Relaxed structures from a DFT study of the etch step (*O)2Si(OH)2 + HF(g) → (*O)2SiF(OH) + H2O(g) (HF replacing OH, with a neighbouring group of the surface as the proton's relay) on amorphous SiO2 with 4.1 OH per nm²

They can include metastable forms and reference structures, such as a clean host or a free molecule. Learned potentials proposed many of the starting structures, and made any amorphous part.

A slab (FH13O60Si29), relaxed in r2SCAN+rVV10 with the first 34 atoms held:
103
Lattice="12.0481 0 0 -0.1842 12.0409 0 0 0 25" pbc="T T F"
H 6.495 8.504 6
H 1.397 2.37 6.221
H 5.891 4.253 6.189
H 11.44 11.547 6.235
O 0.269 11.591 6.618
O 0.771 2.226 6.933
O 8.161 3.645 7.092
H 10.633 4.226 7.212
Si 6.606 3.958 7.436
Si 6.571 8.685 7.449
Si 0.771 0.764 7.654
O 7.192 10.182 7.744
H 2.94 4.14 7.884
Si 9.444 3.98 8.027
O 5.941 2.668 8.148
O 7.549 7.546 8.092
O 5.076 8.57 8.086
O 2.237 0.405 8.21
O 6.488 5.182 8.481
O 9.145 0.083 8.704
O 11.695 0.874 8.784
O 9.067 5.368 8.81
O 3.884 10.753 8.875
O 9.703 2.679 8.951
Si 7.654 6.183 8.968
Si 7.948 10.878 9.001
Si 3.326 0.06 9.347
Si 10.2 1.178 9.301
Si 4.285 9.267 9.312
O 8.806 9.659 9.647
O 2.968 8.441 9.835
O 6.863 11.426 10.101
O 5.329 9.28 10.562
O 2.308 11.819 10.685
Si 3.011 4.295 9.33
O 3.005 5.891 9.458
O 4.472 1.165 9.66
Si 5.361 2.517 9.668
O 4.385 3.752 9.985
O 1.81 3.584 10.155
O 7.314 6.419 10.533
Si 2.848 7.02 10.571
O 6.52 2.623 10.818
O 10.341 1.092 10.901
Si 9.2 9.47 11.215
O 1.405 6.791 11.278
O 11.731 3.275 11.541
O 10.684 9.989 11.509
O 4.135 7.026 11.572
O 9.04 3.186 11.746
Si 1.3 3.309 11.672
O 8.995 7.957 11.712
Si 7.108 11.486 11.703
Si 10.451 2.368 11.903
Si 4.959 8.399 11.91
Si 7.616 2.44 11.998
Si 7.651 7.08 11.963
Si 2.007 0.278 12.143
O 7.949 0.862 12.061
O 8.183 10.362 12.101
O 1.948 1.911 12.217
O 0.33 11.781 12.377
O 6.405 7.996 12.493
O 1.696 4.575 12.635
Si 1.18 6.121 12.745
O 5.864 11.304 12.721
Si 11.423 10.572 12.825
O 3.969 9.254 12.852
O 7.932 6.034 13.156
O 11.714 6.144 13.34
O 2.764 11.615 13.267
O 10.69 1.841 13.395
O 0.226 9.315 13.379
O 7.175 2.773 13.53
O 1.965 7.173 13.715
O 10.353 11.226 13.88
Si 3.364 10.27 13.96
Si 1.171 8.447 14.378
Si 5.958 11.245 14.368
Si 10.36 0.703 14.492
H 8.024 10.373 14.502
Si 8.252 6.428 14.716
O 9.697 7.191 14.723
Si 7.422 1.816 14.829
Si 11.19 6.604 14.828
O 6.263 0.706 14.934
O 8.8 0.966 14.886
O 2.286 9.489 14.891
O 7.136 10.236 14.857
O 4.574 10.675 14.938
H 7.013 8.269 15.169
O 7.112 7.332 15.39
O 0.151 7.739 15.426
O 8.528 5.102 15.599
F 0.553 3.235 15.708
O 11.331 0.844 15.757
H 0.032 4.047 15.762
H 7.896 4.382 15.785
O 11.177 5.299 15.82
H 11.807 1.687 15.856
H 10.25 5.006 15.969
O 7.28 2.849 16.084
H 7.253 2.497 16.975

A slab (FH13O60Si29), relaxed in r2SCAN+rVV10 with the first 34 atoms held:
103
Lattice="12.0481 0 0 -0.1842 12.0409 0 0 0 25" pbc="T T F"
H 6.495 8.504 6
H 1.397 2.37 6.221
H 5.891 4.253 6.189
H 11.44 11.547 6.235
O 0.269 11.591 6.618
O 0.771 2.226 6.933
O 8.161 3.645 7.092
H 10.633 4.226 7.212
Si 6.606 3.958 7.436
Si 6.571 8.685 7.449
Si 0.771 0.764 7.654
O 7.192 10.182 7.744
H 2.94 4.14 7.884
Si 9.444 3.98 8.027
O 5.941 2.668 8.148
O 7.549 7.546 8.092
O 5.076 8.57 8.086
O 2.237 0.405 8.21
O 6.488 5.182 8.481
O 9.145 0.083 8.704
O 11.695 0.874 8.784
O 9.067 5.368 8.81
O 3.884 10.753 8.875
O 9.703 2.679 8.951
Si 7.654 6.183 8.968
Si 7.948 10.878 9.001
Si 3.326 0.06 9.347
Si 10.2 1.178 9.301
Si 4.285 9.267 9.312
O 8.806 9.659 9.647
O 2.968 8.441 9.835
O 6.863 11.426 10.101
O 5.329 9.28 10.562
O 2.308 11.819 10.685
Si 3.007 4.292 9.329
O 2.993 5.888 9.461
O 4.47 1.167 9.662
Si 5.364 2.519 9.67
O 4.379 3.75 9.985
O 1.801 3.582 10.15
O 7.344 6.421 10.545
Si 2.847 7.02 10.57
O 6.521 2.644 10.816
O 10.347 1.088 10.901
Si 9.196 9.487 11.216
O 1.404 6.797 11.284
O 10.686 10.008 11.478
O 11.736 3.256 11.567
O 4.132 7.024 11.573
O 9.05 3.187 11.747
Si 1.303 3.298 11.668
O 9.01 7.976 11.737
Si 7.102 11.495 11.707
Si 10.447 2.352 11.918
Si 4.958 8.399 11.907
O 7.946 0.874 12.028
Si 7.616 2.45 12.003
Si 7.666 7.095 11.975
Si 2.013 0.283 12.139
O 8.179 10.373 12.098
O 1.971 1.915 12.221
O 0.329 11.803 12.35
O 6.402 7.994 12.486
O 1.702 4.566 12.635
Si 1.17 6.105 12.734
O 5.849 11.326 12.72
O 3.957 9.243 12.849
Si 11.439 10.58 12.785
O 7.959 6.088 13.204
O 11.696 6.11 13.327
O 0.261 9.314 13.301
O 2.75 11.608 13.268
O 10.679 1.819 13.414
O 7.188 2.789 13.528
O 1.934 7.141 13.743
O 10.403 11.2 13.877
Si 3.357 10.264 13.954
Si 1.148 8.455 14.346
Si 5.918 11.336 14.373
Si 10.307 0.66 14.481
O 8.719 0.843 14.769
Si 8.149 6.486 14.778
O 6.18 0.8 14.912
Si 7.416 1.846 14.86
Si 11.311 6.456 14.883
O 2.273 9.475 14.88
O 7.151 10.408 14.897
O 4.562 10.682 14.927
H 8.002 10.863 14.915
O 9.744 6.603 15.037
H 7.342 8.699 14.998
O 7.35 7.768 15.284
O 0.08 7.784 15.381
O 7.578 5.291 15.733
O 11.201 0.77 15.81
O 11.797 5.214 15.853
H 7.658 3.656 16.093
O 7.441 2.71 16.194
H 11.062 1.587 16.313
H 10.944 3.995 16.331
H 0.561 5.342 16.349
H 6.869 5.594 16.307
F 10.413 3.25 16.613

A slab (FH13O60Si29), relaxed in r2SCAN+rVV10 with the first 34 atoms held:
103
Lattice="12.0481 0 0 -0.1842 12.0409 0 0 0 25" pbc="T T F"
H 6.495 8.504 6
H 1.397 2.37 6.221
H 5.891 4.253 6.189
H 11.44 11.547 6.235
O 0.269 11.591 6.618
O 0.771 2.226 6.933
O 8.161 3.645 7.092
H 10.633 4.226 7.212
Si 6.606 3.958 7.436
Si 6.571 8.685 7.449
Si 0.771 0.764 7.654
O 7.192 10.182 7.744
H 2.94 4.14 7.884
Si 9.444 3.98 8.027
O 5.941 2.668 8.148
O 7.549 7.546 8.092
O 5.076 8.57 8.086
O 2.237 0.405 8.21
O 6.488 5.182 8.481
O 9.145 0.083 8.704
O 11.695 0.874 8.784
O 9.067 5.368 8.81
O 3.884 10.753 8.875
O 9.703 2.679 8.951
Si 7.654 6.183 8.968
Si 7.948 10.878 9.001
Si 3.326 0.06 9.347
Si 10.2 1.178 9.301
Si 4.285 9.267 9.312
O 8.806 9.659 9.647
O 2.968 8.441 9.835
O 6.863 11.426 10.101
O 5.329 9.28 10.562
O 2.308 11.819 10.685
Si 3.02 4.301 9.328
O 3.038 5.897 9.451
O 4.471 1.161 9.657
Si 5.361 2.511 9.66
O 4.383 3.742 9.991
O 1.805 3.617 10.156
O 7.312 6.449 10.521
Si 2.862 7.02 10.566
O 6.542 2.61 10.774
O 10.346 1.102 10.904
Si 9.176 9.473 11.223
O 1.41 6.783 11.253
O 11.725 3.289 11.535
O 10.646 10.033 11.514
O 4.135 7.032 11.583
Si 1.293 3.323 11.666
O 9.002 7.961 11.74
Si 7.087 11.498 11.707
O 9.035 3.182 11.768
Si 10.451 2.376 11.91
Si 4.977 8.395 11.921
Si 7.604 2.436 11.983
Si 7.668 7.058 11.968
Si 1.998 0.292 12.134
O 7.963 0.861 12.051
O 8.13 10.337 12.11
O 1.949 1.928 12.207
O 0.311 11.82 12.356
O 6.412 7.949 12.519
O 1.673 4.585 12.65
Si 1.162 6.137 12.722
O 5.835 11.352 12.719
Si 11.393 10.628 12.817
O 3.994 9.258 12.867
O 7.997 5.913 13.046
O 11.692 6.172 13.31
O 2.742 11.616 13.256
O 10.732 1.862 13.405
O 0.2 9.37 13.368
O 7.053 2.786 13.464
O 1.927 7.2 13.7
O 10.331 11.283 13.878
Si 3.368 10.286 13.956
H 7.803 10.115 14.211
Si 1.141 8.487 14.35
Si 5.934 11.325 14.377
Si 10.271 0.755 14.481
Si 8.43 5.863 14.612
O 8.733 1.095 14.839
Si 7.326 1.902 14.818
Si 11.248 6.55 14.849
O 6.17 0.795 14.936
O 9.678 6.887 14.861
O 2.272 9.504 14.873
O 7.183 10.44 14.871
O 4.549 10.731 14.941
O 8.993 4.354 14.951
H 9.895 4.331 15.315
O 0.103 7.793 15.398
O 7.241 6.299 15.587
H 6.408 5.803 15.656
O 11.215 0.987 15.776
O 11.428 5.239 15.811
F 5.231 4.531 16.022
H 0.253 4.889 15.999
O 7.148 2.869 16.125
H 7.857 3.541 16.102
H 5.862 3.813 16.126
H 11.089 0.437 16.55

A slab (FH11O59Si29), relaxed in r2SCAN+rVV10 with the first 34 atoms held:
100
Lattice="12.0481 0 0 -0.1842 12.0409 0 0 0 25" pbc="T T F"
H 6.495 8.504 6
H 1.397 2.37 6.221
H 5.891 4.253 6.189
H 11.44 11.547 6.235
O 0.269 11.591 6.618
O 0.771 2.226 6.933
O 8.161 3.645 7.092
H 10.633 4.226 7.212
Si 6.606 3.958 7.436
Si 6.571 8.685 7.449
Si 0.771 0.764 7.654
O 7.192 10.182 7.744
H 2.94 4.14 7.884
Si 9.444 3.98 8.027
O 5.941 2.668 8.148
O 7.549 7.546 8.092
O 5.076 8.57 8.086
O 2.237 0.405 8.21
O 6.488 5.182 8.481
O 9.145 0.083 8.704
O 11.695 0.874 8.784
O 9.067 5.368 8.81
O 3.884 10.753 8.875
O 9.703 2.679 8.951
Si 7.654 6.183 8.968
Si 7.948 10.878 9.001
Si 3.326 0.06 9.347
Si 10.2 1.178 9.301
Si 4.285 9.267 9.312
O 8.806 9.659 9.647
O 2.968 8.441 9.835
O 6.863 11.426 10.101
O 5.329 9.28 10.562
O 2.308 11.819 10.685
Si 3.01 4.294 9.33
O 2.997 5.89 9.465
O 4.471 1.166 9.661
Si 5.365 2.518 9.671
O 4.384 3.752 9.985
O 1.807 3.58 10.152
O 7.325 6.418 10.538
Si 2.844 7.021 10.576
O 6.521 2.635 10.822
O 10.345 1.09 10.901
Si 9.204 9.481 11.213
O 1.405 6.79 11.291
O 10.695 9.989 11.49
O 11.732 3.267 11.551
O 4.134 7.028 11.575
Si 1.3 3.303 11.669
O 9.004 7.968 11.718
Si 7.108 11.492 11.705
O 9.045 3.185 11.763
Si 10.451 2.36 11.912
Si 4.956 8.402 11.909
O 7.952 0.869 12.041
Si 7.612 2.444 12.013
Si 7.655 7.097 11.957
Si 2.013 0.278 12.143
O 8.191 10.373 12.1
O 1.953 1.911 12.221
O 0.336 11.781 12.368
O 6.406 8.002 12.484
O 1.698 4.566 12.638
O 5.866 11.315 12.727
Si 1.175 6.109 12.753
Si 11.445 10.558 12.803
O 3.965 9.254 12.851
O 7.946 6.076 13.175
O 11.706 6.122 13.348
O 0.253 9.3 13.341
O 2.764 11.616 13.27
O 10.707 1.817 13.401
O 7.175 2.775 13.541
O 1.958 7.154 13.733
O 10.386 11.193 13.877
Si 3.366 10.271 13.961
Si 1.17 8.443 14.375
Si 5.949 11.29 14.378
Si 10.328 0.663 14.466
H 8.041 10.537 14.634
Si 8.21 6.528 14.717
O 8.765 0.893 14.807
O 9.725 7.069 14.85
O 6.236 0.747 14.935
Si 7.428 1.835 14.87
Si 11.244 6.536 14.867
O 2.285 9.487 14.888
O 7.14 10.292 14.876
O 4.575 10.679 14.936
H 7.112 8.488 15.139
O 7.148 7.536 15.341
O 0.131 7.765 15.422
F 8.107 5.208 15.592
O 11.28 0.758 15.766
O 11.415 5.205 15.776
H 7.519 3.661 16.132
H 11.358 1.605 16.208
O 7.42 2.708 16.209
H 11.284 5.289 16.722

A slab (FH11O59Si29), relaxed in r2SCAN+rVV10 with the first 34 atoms held:
100
Lattice="12.0481 0 0 -0.1842 12.0409 0 0 0 25" pbc="T T F"
H 6.495 8.504 6
H 1.397 2.37 6.221
H 5.891 4.253 6.189
H 11.44 11.547 6.235
O 0.269 11.591 6.618
O 0.771 2.226 6.933
O 8.161 3.645 7.092
H 10.633 4.226 7.212
Si 6.606 3.958 7.436
Si 6.571 8.685 7.449
Si 0.771 0.764 7.654
O 7.192 10.182 7.744
H 2.94 4.14 7.884
Si 9.444 3.98 8.027
O 5.941 2.668 8.148
O 7.549 7.546 8.092
O 5.076 8.57 8.086
O 2.237 0.405 8.21
O 6.488 5.182 8.481
O 9.145 0.083 8.704
O 11.695 0.874 8.784
O 9.067 5.368 8.81
O 3.884 10.753 8.875
O 9.703 2.679 8.951
Si 7.654 6.183 8.968
Si 7.948 10.878 9.001
Si 3.326 0.06 9.347
Si 10.2 1.178 9.301
Si 4.285 9.267 9.312
O 8.806 9.659 9.647
O 2.968 8.441 9.835
O 6.863 11.426 10.101
O 5.329 9.28 10.562
O 2.308 11.819 10.685
Si 3.01 4.293 9.33
O 2.996 5.889 9.465
O 4.471 1.166 9.661
Si 5.365 2.518 9.671
O 4.384 3.752 9.985
O 1.806 3.58 10.153
O 7.325 6.419 10.537
Si 2.844 7.021 10.576
O 6.522 2.634 10.822
O 10.343 1.089 10.902
Si 9.205 9.481 11.213
O 1.405 6.792 11.292
O 10.696 9.99 11.488
O 11.731 3.264 11.552
O 4.134 7.027 11.574
Si 1.3 3.303 11.67
O 9.004 7.969 11.718
Si 7.108 11.491 11.705
O 9.045 3.182 11.766
Si 10.45 2.357 11.914
Si 4.956 8.402 11.909
O 7.948 0.868 12.045
Si 7.611 2.444 12.014
Si 7.656 7.097 11.957
Si 2.014 0.279 12.144
O 8.193 10.374 12.1
O 1.955 1.911 12.222
O 0.337 11.782 12.368
O 6.406 8.002 12.485
O 1.694 4.567 12.638
O 5.866 11.309 12.725
Si 1.172 6.11 12.753
Si 11.445 10.56 12.802
O 3.963 9.252 12.85
O 7.948 6.073 13.173
O 11.702 6.128 13.346
O 0.253 9.302 13.34
O 2.766 11.616 13.27
O 10.707 1.814 13.403
O 7.171 2.777 13.541
O 1.955 7.154 13.735
O 10.384 11.193 13.874
Si 3.367 10.27 13.961
Si 1.169 8.446 14.374
Si 5.95 11.284 14.377
Si 10.324 0.661 14.468
H 8.042 10.524 14.622
Si 8.212 6.517 14.716
O 8.763 0.901 14.81
O 6.234 0.743 14.931
Si 7.42 1.836 14.87
Si 11.247 6.538 14.868
O 9.725 7.061 14.852
O 2.284 9.488 14.888
O 7.142 10.288 14.876
O 4.576 10.674 14.936
H 7.11 8.471 15.145
O 7.147 7.519 15.346
O 0.129 7.772 15.423
F 8.112 5.192 15.583
O 11.272 0.747 15.772
O 11.433 5.209 15.778
H 7.514 3.656 16.141
O 7.396 2.704 16.212
H 11.29 1.568 16.267
H 11.411 5.313 16.731

A slab (FH11O59Si29), relaxed in r2SCAN+rVV10 with the first 34 atoms held:
100
Lattice="12.0481 0 0 -0.1842 12.0409 0 0 0 25" pbc="T T F"
H 6.495 8.504 6
H 1.397 2.37 6.221
H 5.891 4.253 6.189
H 11.44 11.547 6.235
O 0.269 11.591 6.618
O 0.771 2.226 6.933
O 8.161 3.645 7.092
H 10.633 4.226 7.212
Si 6.606 3.958 7.436
Si 6.571 8.685 7.449
Si 0.771 0.764 7.654
O 7.192 10.182 7.744
H 2.94 4.14 7.884
Si 9.444 3.98 8.027
O 5.941 2.668 8.148
O 7.549 7.546 8.092
O 5.076 8.57 8.086
O 2.237 0.405 8.21
O 6.488 5.182 8.481
O 9.145 0.083 8.704
O 11.695 0.874 8.784
O 9.067 5.368 8.81
O 3.884 10.753 8.875
O 9.703 2.679 8.951
Si 7.654 6.183 8.968
Si 7.948 10.878 9.001
Si 3.326 0.06 9.347
Si 10.2 1.178 9.301
Si 4.285 9.267 9.312
O 8.806 9.659 9.647
O 2.968 8.441 9.835
O 6.863 11.426 10.101
O 5.329 9.28 10.562
O 2.308 11.819 10.685
Si 3.01 4.293 9.33
O 2.997 5.889 9.465
O 4.471 1.166 9.661
Si 5.365 2.518 9.672
O 4.384 3.752 9.985
O 1.807 3.58 10.152
O 7.325 6.419 10.537
Si 2.844 7.021 10.576
O 6.521 2.634 10.822
O 10.343 1.09 10.902
Si 9.205 9.481 11.213
O 1.405 6.791 11.291
O 10.696 9.989 11.488
O 11.732 3.266 11.551
O 4.134 7.027 11.574
Si 1.3 3.303 11.67
O 9.004 7.968 11.718
Si 7.108 11.491 11.705
O 9.045 3.183 11.765
Si 10.45 2.358 11.913
Si 4.956 8.402 11.909
O 7.95 0.868 12.044
Si 7.612 2.444 12.014
Si 7.655 7.098 11.957
Si 2.014 0.278 12.144
O 8.193 10.374 12.1
O 1.954 1.911 12.222
O 0.337 11.782 12.368
O 6.405 8.003 12.485
O 1.696 4.566 12.638
O 5.866 11.31 12.726
Si 1.174 6.11 12.753
Si 11.445 10.558 12.801
O 3.963 9.253 12.85
O 7.946 6.075 13.174
O 11.703 6.125 13.346
O 0.254 9.301 13.34
O 2.765 11.616 13.27
O 10.707 1.815 13.402
O 7.173 2.775 13.542
O 1.957 7.153 13.735
O 10.383 11.193 13.873
Si 3.366 10.27 13.961
Si 1.169 8.444 14.374
Si 5.95 11.285 14.377
Si 10.326 0.661 14.466
H 8.042 10.527 14.629
Si 8.21 6.521 14.717
O 8.766 0.899 14.81
O 6.237 0.743 14.933
Si 7.424 1.835 14.871
Si 11.244 6.537 14.866
O 9.724 7.066 14.851
O 2.284 9.487 14.888
O 7.141 10.287 14.876
O 4.576 10.675 14.936
H 7.109 8.475 15.145
O 7.146 7.524 15.346
O 0.129 7.767 15.422
F 8.113 5.197 15.587
O 11.279 0.748 15.766
O 11.42 5.204 15.772
H 7.517 3.658 16.137
H 11.325 1.578 16.244
O 7.405 2.706 16.212
H 11.309 5.29 16.721

A slab (FH11O59Si29), relaxed in r2SCAN+rVV10 with the first 34 atoms held:
100
Lattice="12.0481 0 0 -0.1842 12.0409 0 0 0 25" pbc="T T F"
H 6.495 8.504 6
H 1.397 2.37 6.221
H 5.891 4.253 6.189
H 11.44 11.547 6.235
O 0.269 11.591 6.618
O 0.771 2.226 6.933
O 8.161 3.645 7.092
H 10.633 4.226 7.212
Si 6.606 3.958 7.436
Si 6.571 8.685 7.449
Si 0.771 0.764 7.654
O 7.192 10.182 7.744
H 2.94 4.14 7.884
Si 9.444 3.98 8.027
O 5.941 2.668 8.148
O 7.549 7.546 8.092
O 5.076 8.57 8.086
O 2.237 0.405 8.21
O 6.488 5.182 8.481
O 9.145 0.083 8.704
O 11.695 0.874 8.784
O 9.067 5.368 8.81
O 3.884 10.753 8.875
O 9.703 2.679 8.951
Si 7.654 6.183 8.968
Si 7.948 10.878 9.001
Si 3.326 0.06 9.347
Si 10.2 1.178 9.301
Si 4.285 9.267 9.312
O 8.806 9.659 9.647
O 2.968 8.441 9.835
O 6.863 11.426 10.101
O 5.329 9.28 10.562
O 2.308 11.819 10.685
Si 3.01 4.294 9.33
O 2.998 5.89 9.465
O 4.471 1.166 9.661
Si 5.365 2.518 9.671
O 4.385 3.752 9.985
O 1.807 3.58 10.152
O 7.325 6.418 10.538
Si 2.844 7.021 10.576
O 6.521 2.634 10.822
O 10.345 1.091 10.901
Si 9.204 9.481 11.213
O 1.405 6.79 11.291
O 10.695 9.989 11.49
O 11.732 3.267 11.55
O 4.133 7.028 11.575
Si 1.3 3.303 11.669
O 9.004 7.968 11.719
Si 7.108 11.493 11.705
O 9.045 3.185 11.763
Si 10.451 2.36 11.911
Si 4.956 8.402 11.909
O 7.953 0.869 12.041
Si 7.613 2.444 12.013
Si 7.655 7.097 11.957
Si 2.013 0.278 12.144
O 8.19 10.373 12.1
O 1.953 1.91 12.221
O 0.336 11.781 12.368
O 6.406 8.002 12.484
O 1.698 4.566 12.638
O 5.866 11.316 12.726
Si 1.175 6.109 12.753
Si 11.444 10.558 12.803
O 3.966 9.254 12.852
O 7.946 6.076 13.176
O 11.705 6.123 13.348
O 0.252 9.3 13.342
O 2.764 11.616 13.27
O 10.707 1.818 13.401
O 7.174 2.775 13.54
O 1.958 7.154 13.733
O 10.384 11.193 13.876
Si 3.366 10.271 13.961
Si 1.17 8.443 14.374
Si 5.949 11.29 14.377
Si 10.328 0.663 14.465
H 8.04 10.529 14.619
Si 8.209 6.528 14.717
O 8.766 0.895 14.807
O 6.237 0.746 14.936
Si 7.427 1.835 14.87
Si 11.244 6.536 14.867
O 9.725 7.067 14.851
O 2.285 9.487 14.888
O 7.141 10.291 14.874
O 4.574 10.68 14.936
H 7.112 8.489 15.139
O 7.148 7.537 15.341
O 0.131 7.765 15.422
F 8.105 5.209 15.593
O 11.281 0.759 15.764
O 11.416 5.204 15.775
H 7.519 3.663 16.13
H 11.366 1.607 16.202
O 7.417 2.709 16.208
H 11.28 5.286 16.721

A slab (FH11O59Si29), relaxed in r2SCAN+rVV10 with the first 34 atoms held:
100
Lattice="12.0481 0 0 -0.1842 12.0409 0 0 0 25" pbc="T T F"
H 6.495 8.504 6
H 1.397 2.37 6.221
H 5.891 4.253 6.189
H 11.44 11.547 6.235
O 0.269 11.591 6.618
O 0.771 2.226 6.933
O 8.161 3.645 7.092
H 10.633 4.226 7.212
Si 6.606 3.958 7.436
Si 6.571 8.685 7.449
Si 0.771 0.764 7.654
O 7.192 10.182 7.744
H 2.94 4.14 7.884
Si 9.444 3.98 8.027
O 5.941 2.668 8.148
O 7.549 7.546 8.092
O 5.076 8.57 8.086
O 2.237 0.405 8.21
O 6.488 5.182 8.481
O 9.145 0.083 8.704
O 11.695 0.874 8.784
O 9.067 5.368 8.81
O 3.884 10.753 8.875
O 9.703 2.679 8.951
Si 7.654 6.183 8.968
Si 7.948 10.878 9.001
Si 3.326 0.06 9.347
Si 10.2 1.178 9.301
Si 4.285 9.267 9.312
O 8.806 9.659 9.647
O 2.968 8.441 9.835
O 6.863 11.426 10.101
O 5.329 9.28 10.562
O 2.308 11.819 10.685
Si 3.01 4.293 9.33
O 2.996 5.889 9.465
O 4.471 1.166 9.661
Si 5.365 2.518 9.671
O 4.384 3.752 9.985
O 1.807 3.579 10.152
O 7.325 6.419 10.537
Si 2.844 7.021 10.576
O 6.521 2.634 10.822
O 10.343 1.089 10.902
Si 9.205 9.481 11.213
O 1.405 6.792 11.292
O 10.696 9.991 11.488
O 11.731 3.265 11.551
O 4.134 7.027 11.574
Si 1.3 3.303 11.669
O 9.004 7.969 11.718
Si 7.108 11.491 11.705
O 9.044 3.182 11.766
Si 10.45 2.357 11.913
Si 4.956 8.402 11.909
O 7.948 0.868 12.045
Si 7.611 2.444 12.014
Si 7.656 7.097 11.957
Si 2.014 0.279 12.144
O 8.193 10.374 12.1
O 1.955 1.911 12.221
O 0.337 11.782 12.369
O 6.406 8.002 12.485
O 1.695 4.567 12.637
O 5.866 11.308 12.725
Si 1.173 6.11 12.753
Si 11.444 10.56 12.802
O 3.963 9.252 12.85
O 7.948 6.073 13.172
O 11.702 6.126 13.346
O 0.252 9.301 13.341
O 2.766 11.616 13.27
O 10.707 1.815 13.403
O 7.171 2.776 13.542
O 1.955 7.154 13.735
O 10.383 11.194 13.875
Si 3.367 10.27 13.961
Si 1.169 8.445 14.374
Si 5.95 11.284 14.377
Si 10.324 0.663 14.468
H 8.042 10.525 14.624
Si 8.212 6.514 14.716
O 8.764 0.902 14.811
O 6.234 0.741 14.931
Si 7.42 1.835 14.871
Si 11.249 6.536 14.869
O 9.726 7.054 14.854
O 2.284 9.488 14.888
O 7.142 10.287 14.876
O 4.576 10.673 14.936
H 7.112 8.47 15.144
O 7.149 7.519 15.346
O 0.129 7.771 15.424
F 8.108 5.189 15.582
O 11.274 0.75 15.771
O 11.44 5.209 15.781
H 7.515 3.654 16.143
O 7.394 2.703 16.213
H 11.299 1.574 16.26
H 11.452 5.32 16.733

A slab (FH11O59Si29), relaxed in r2SCAN+rVV10 with the first 34 atoms held:
100
Lattice="12.0481 0 0 -0.1842 12.0409 0 0 0 25" pbc="T T F"
H 6.495 8.504 6
H 1.397 2.37 6.221
H 5.891 4.253 6.189
H 11.44 11.547 6.235
O 0.269 11.591 6.618
O 0.771 2.226 6.933
O 8.161 3.645 7.092
H 10.633 4.226 7.212
Si 6.606 3.958 7.436
Si 6.571 8.685 7.449
Si 0.771 0.764 7.654
O 7.192 10.182 7.744
H 2.94 4.14 7.884
Si 9.444 3.98 8.027
O 5.941 2.668 8.148
O 7.549 7.546 8.092
O 5.076 8.57 8.086
O 2.237 0.405 8.21
O 6.488 5.182 8.481
O 9.145 0.083 8.704
O 11.695 0.874 8.784
O 9.067 5.368 8.81
O 3.884 10.753 8.875
O 9.703 2.679 8.951
Si 7.654 6.183 8.968
Si 7.948 10.878 9.001
Si 3.326 0.06 9.347
Si 10.2 1.178 9.301
Si 4.285 9.267 9.312
O 8.806 9.659 9.647
O 2.968 8.441 9.835
O 6.863 11.426 10.101
O 5.329 9.28 10.562
O 2.308 11.819 10.685
Si 3.011 4.295 9.329
O 3.004 5.891 9.457
O 4.472 1.166 9.661
Si 5.364 2.518 9.671
O 4.383 3.751 9.985
O 1.806 3.584 10.15
O 7.323 6.423 10.535
Si 2.846 7.019 10.572
O 6.521 2.635 10.822
O 10.342 1.091 10.903
Si 9.203 9.484 11.215
O 1.404 6.783 11.278
O 11.732 3.267 11.548
O 10.688 10.003 11.501
O 4.136 7.024 11.57
Si 1.302 3.304 11.667
O 9.002 7.971 11.719
Si 7.103 11.491 11.705
O 9.041 3.183 11.77
Si 10.449 2.362 11.909
Si 4.955 8.4 11.908
O 7.946 0.868 12.043
Si 7.607 2.443 12.016
Si 7.655 7.097 11.956
Si 2.014 0.279 12.144
O 8.188 10.374 12.104
O 1.955 1.912 12.217
O 0.335 11.787 12.374
O 6.405 8.001 12.487
O 1.695 4.566 12.637
Si 1.171 6.111 12.744
O 5.86 11.306 12.722
O 3.958 9.25 12.846
Si 11.438 10.571 12.816
O 7.948 6.064 13.161
O 11.703 6.125 13.338
O 2.765 11.613 13.27
O 10.708 1.834 13.406
O 0.236 9.309 13.358
O 7.162 2.772 13.543
O 1.955 7.162 13.716
O 10.386 11.219 13.894
Si 3.361 10.263 13.96
Si 1.163 8.439 14.375
Si 5.943 11.272 14.373
Si 10.307 0.695 14.473
H 8.025 10.472 14.534
Si 8.226 6.486 14.709
O 8.741 0.893 14.802
O 9.734 7.032 14.839
O 6.216 0.731 14.928
Si 7.396 1.829 14.873
Si 11.26 6.515 14.881
O 2.277 9.485 14.886
O 7.14 10.276 14.864
O 4.572 10.661 14.935
H 7.104 8.419 15.163
O 7.153 7.469 15.358
O 0.135 7.752 15.423
F 8.15 5.136 15.541
H 11.213 4.387 15.652
O 11.245 0.992 15.756
O 11.487 5.276 15.886
O 7.362 2.683 16.222
H 7.507 3.632 16.178
H 11.06 0.572 16.597
